Relaxed crystal structures

Ba2GdPaO6 (P21/c), relaxed in r2SCAN:
{"group": "P2_1/n", "cell": {"a": 6.233, "b": 6.224, "c": 8.774, "beta": 90.05}, "sites": [["Ba", "4e", 0.9931, 0.5209, 0.2498], ["Gd", "2a", 0, 0, 0], ["Pa", "2d", 0, 0, 0.5], ["O", "4e", 0.0776, 0.9843, 0.2573], ["O", "4e", 0.7159, 0.7709, 0.0428], ["O", "4e", 0.7699, 0.2841, 0.0408]]}

Ca2GdNbO6 (P21), relaxed in r2SCAN:
{"group": "P2_1", "cell": {"a": 5.548, "b": 5.849, "c": 8.112, "beta": 89.6}, "sites": [["Gd", "2a", 0.7288, 0.555, -0.0075], ["Ca", "2a", 0.7587, 0.4404, 0.5081], ["Ca", "2a", 0.7506, -0.0053, 0.7446], ["Nb", "2a", 0.76, -0.0092, 0.2541], ["O", "2a", 0.883, 0.9301, 0.0151], ["O", "2a", 0.6354, 0.058, 0.4736], ["O", "2a", 0.421, 0.7719, 0.8316], ["O", "2a", 0.0872, 0.2027, 0.6779], ["O", "2a", 0.5293, 0.3076, 0.8177], ["O", "2a", 0.9388, 0.6532, 0.7124]]}

La2GdLuO6 (P21/c), relaxed in r2SCAN:
{"group": "P2_1/n", "cell": {"a": 5.876, "b": 6.085, "c": 8.502, "beta": 90.14}, "sites": [["La", "4e", 0.9847, 0.5494, 0.2492], ["Gd", "2a", 0, 0, 0], ["Lu", "2d", 0, 0, 0.5], ["O", "4e", 0.1286, 0.9416, 0.2553], ["O", "4e", 0.6867, 0.8022, 0.0698], ["O", "4e", 0.8036, 0.3106, 0.0668]]}

La6O8(O2) (P-1), relaxed in r2SCAN:
{"group": "P-1", "cell": {"a": 7.051, "b": 7.062, "c": 6.504, "alpha": 86.92, "beta": 85.96, "gamma": 122.87}, "sites": [["La", "2i", 0.3754, 0.0523, 0.2739], ["La", "2i", 0.0165, 0.3637, 0.2511], ["La", "2i", 0.7126, 0.6818, 0.2655], ["O", "2i", 0.3408, 0.0165, 0.6493], ["O", "2i", -0.0349, 0.3101, 0.6349], ["O", "2i", 0.66, 0.6443, 0.641], ["O", "2i", 0.2786, 0.6165, -0.0675], ["O", "2i", 0.0775, 0.0705, 0.074]]}

La2GdAcO6 (Pm), relaxed in r2SCAN:
{"group": "Pm", "cell": {"a": 6.809, "b": 3.939, "c": 6.105, "beta": 90.25}, "sites": [["Gd", "1a", 0.3333, 0, 0.25], ["Ac", "1b", 0.8432, 0.5, 0.2285], ["La", "1a", 0.6623, 0, 0.7402], ["La", "1b", 0.1812, 0.5, 0.7504], ["O", "1a", 0.3364, 0, 0.627], ["O", "1b", 0.8407, 0.5, 0.6449], ["O", "1a", 0.6563, 0, 0.3412], ["O", "1b", 0.1905, 0.5, 0.3438], ["O", "1a", 0.0299, 0, 1.0061], ["O", "1b", 0.498, 0.5, -0.0249]]}

LaGdAc2O6 (Pm), relaxed in r2SCAN:
{"group": "Pm", "cell": {"a": 6.848, "b": 3.993, "c": 6.188, "beta": 90.86}, "sites": [["Gd", "1a", 0.3333, 0, 0.25], ["Ac", "1b", 0.835, 0.5, 0.2223], ["La", "1a", 0.6661, 0, 0.7303], ["Ac", "1b", 0.1791, 0.5, 0.7522], ["O", "1a", 0.3403, 0, 0.6155], ["O", "1b", 0.8332, 0.5, 0.6286], ["O", "1a", 0.654, 0, 0.3338], ["O", "1b", 0.1905, 0.5, 0.3268], ["O", "1a", 0.0172, 0, -0.0066], ["O", "1b", 0.5088, 0.5, 0.9678]]}

LaGdAc2O6 (C2/m), relaxed in r2SCAN:
{"group": "C2/m", "cell": {"a": 13.727, "b": 7.961, "c": 6.189, "beta": 90.55}, "sites": [["La", "4i", 0.1681, 0, 0.2508], ["Gd", "4i", 0.667, 0, 0.268], ["Ac", "8j", 0.4144, 0.2486, 0.2357], ["O", "4i", 0.3305, 0, 0.3645], ["O", "4i", 0.8261, 0, 0.356], ["O", "8j", 0.0892, 0.2562, 0.3489], ["O", "2a", 0, 0, 0], ["O", "2b", 0, 0.5, 0], ["O", "4e", 0.25, 0.25, 0]]}

LaGdAc2O6 (C2/m), relaxed in r2SCAN:
{"group": "C2/m", "cell": {"a": 13.927, "b": 7.89, "c": 9.234, "beta": 138.15}, "sites": [["La", "4i", 0.0386, 0, 0.7493], ["Gd", "4i", 0.5603, 0, 0.7618], ["Ac", "8j", 0.2865, 0.2486, 0.7384], ["O", "4i", 0.2494, 0, 0.849], ["O", "4i", 0.7676, 0, 0.8699], ["O", "8j", 0.0126, 0.2628, 0.8469], ["O", "4i", 0.231, 0, 0.4791], ["O", "4h", 0, 0.286, 0.5]]}

Ac6O8(O2) (P-1), relaxed in r2SCAN:
{"group": "P-1", "cell": {"a": 7.314, "b": 7.297, "c": 6.691, "alpha": 87.54, "beta": 86.24, "gamma": 122.76}, "sites": [["Ac", "2i", 0.3715, 0.045, 0.2692], ["Ac", "2i", 0.0159, 0.3607, 0.2508], ["Ac", "2i", 0.7074, 0.68, 0.2626], ["O", "2i", 0.3396, 0.0149, 0.646], ["O", "2i", 0.9725, 0.3145, 0.6341], ["O", "2i", 0.6611, 0.649, 0.6394], ["O", "2i", 0.2846, 0.6238, 0.9385], ["O", "2i", 0.0746, 0.0644, 0.075]]}

La2GdYO6 (Pm), relaxed in r2SCAN:
{"group": "Pm", "cell": {"a": 6.688, "b": 3.797, "c": 5.954, "beta": 89.33}, "sites": [["Gd", "1a", 0.3333, 0, 0.25], ["La", "1b", 0.8549, 0.5, 0.2455], ["La", "1a", 0.6581, 0, 0.7579], ["Y", "1b", 0.1789, 0.5, 0.7508], ["O", "1a", 0.328, 0, 0.6425], ["O", "1b", 0.8511, 0.5, 0.6635], ["O", "1a", 0.6644, 0, 0.3444], ["O", "1b", 0.1808, 0.5, 0.3661], ["O", "1a", 0.034, 0, 0.0155], ["O", "1b", 0.4749, 0.5, 0.9864]]}

La2GdGaO6 (Cmc21), relaxed in r2SCAN:
{"group": "Cmc2_1", "cell": {"a": 9.355, "b": 11.585, "c": 5.595}, "sites": [["La", "8b", 0.3056, 0.1079, 0.75], ["Gd", "4a", 0, 0.099, 0.2951], ["Ga", "4a", 0, 0.3025, 0.7128], ["O", "8b", 0.1533, 0.0161, 0.0218], ["O", "8b", 0.1483, 0.2339, 0.5375], ["O", "4a", 0, 0.2771, 0.0373], ["O", "4a", 0, 0.4533, 0.5957]]}

La2GdAcO6 (P21), relaxed in r2SCAN:
{"group": "P2_1", "cell": {"a": 6.079, "b": 6.296, "c": 8.858, "beta": 90.08}, "sites": [["La", "2a", 0.745, 0.55, -0.0063], ["Ac", "2a", 0.7708, 0.4579, 0.5074], ["La", "2a", 0.7506, 0.0088, 0.7537], ["Gd", "2a", 0.7436, 0.0089, 0.2486], ["O", "2a", 0.8917, 0.9271, 0.0095], ["O", "2a", 0.6186, 0.0722, 0.4941], ["O", "2a", 0.4375, 0.8132, 0.8424], ["O", "2a", 0.0685, 0.2091, 0.6777], ["O", "2a", 0.5855, 0.3479, 0.803], ["O", "2a", 0.9608, 0.7078, 0.6797]]}
